Relaxed structures: I4/mmm Ca4Sb2O(001) on Fm-3m CdO(100)

1 cell of Ca4Sb2O(001) on 2 of CdO(100), with [100] along [001]; the film is strained by +0.6% and +0.6% in the plane and −0.1% along its normal. The learned potential PET-MAD placed the film on the substrate, for up to three pairs of terminations. DFT then relaxed up to 6 Å on each side of the interface, with the rest of the substrate held and the rest of the film rigid, and the same atoms of each slab alone.

The interface (12 Ca, 20 Cd, 23 O and 6 Sb atoms), relaxed in r2SCAN+rVV10:
61
Lattice="3.3274 3.3274 0 -3.3274 3.3274 0 0 0 60.48" pbc="T T F"
O 0 3.326 7.629
Cd -1.663 4.989 7.636
Cd 1.664 4.989 7.636
O 0 6.654 7.629
O 1.66 1.662 9.972
Cd -0.003 3.325 9.96
Cd 3.325 3.325 9.96
O 1.66 4.989 9.972
O 0 0 12.3
Cd -1.664 1.664 12.3
Cd 1.664 1.664 12.3
O 0 3.327 12.3
Cd 0 0 14.653
O -1.664 1.664 14.653
O 1.664 1.664 14.653
Cd 0 3.327 14.653
O 0 0 17.006
Cd -1.664 1.664 17.006
Cd 1.664 1.664 17.006
O 0 3.327 17.006
Cd 0 0 19.359
O -1.664 1.664 19.359
O 1.664 1.664 19.359
Cd 0 3.327 19.359
O 0 0 21.712
Cd -1.664 1.664 21.712
Cd 1.664 1.664 21.712
O 0 3.327 21.712
Cd 0 0 24.064
O -1.664 1.664 24.064
O 1.664 1.664 24.064
Cd 0 3.327 24.064
Cd 1.662 1.662 26.411
O -0.001 3.327 26.428
O 3.326 3.326 26.428
Cd 1.663 4.99 26.365
O 1.663 4.991 28.591
Cd -0.001 3.327 28.764
Cd 3.323 3.324 28.764
O 1.658 1.66 29.074
Ca 1.649 1.651 31.34
Sb 1.644 4.975 31.797
O 1.644 1.648 34.144
Ca -0.02 3.311 34.073
Ca 3.308 3.312 34.073
Sb 1.644 4.975 36.295
Ca 1.643 1.647 36.718
Ca 1.643 4.976 39.473
Sb 1.642 1.648 39.897
Ca -0.02 3.312 42.155
Ca 3.306 3.312 42.154
O 1.643 4.977 42.154
Sb 1.644 1.648 44.412
Ca 1.643 4.975 44.835
Ca 1.643 1.648 47.59
Sb 1.642 4.975 48.014
O 1.643 1.647 50.337
Ca -0.021 3.309 50.276
Ca 3.308 3.31 50.276
Sb 1.642 4.975 52.558
Ca 1.645 1.647 52.793

The strained slab of I4/mmm Ca4Sb2O(001) alone (12 Ca, 3 O and 6 Sb atoms), relaxed in r2SCAN+rVV10:
21
Lattice="3.3274 3.3274 0 -3.3274 3.3274 0 0 0 34.56" pbc="T T F"
Ca 1.638 1.641 6.638
Sb 1.633 4.97 6.873
O 1.635 1.642 9.095
Ca -0.029 3.303 9.156
Ca 3.299 3.305 9.158
Sb 1.636 4.971 11.424
Ca 1.636 1.643 11.847
Ca 1.635 4.971 14.602
Sb 1.635 1.644 15.026
Ca -0.028 3.307 17.284
Ca 3.299 3.308 17.283
O 1.635 4.972 17.283
Sb 1.636 1.643 19.541
Ca 1.636 4.97 19.964
Ca 1.635 1.644 22.719
Sb 1.635 4.971 23.143
Ca -0.029 3.305 25.405
Ca 3.3 3.305 25.405
O 1.636 1.643 25.465
Sb 1.634 4.971 27.687
Ca 1.637 1.642 27.922
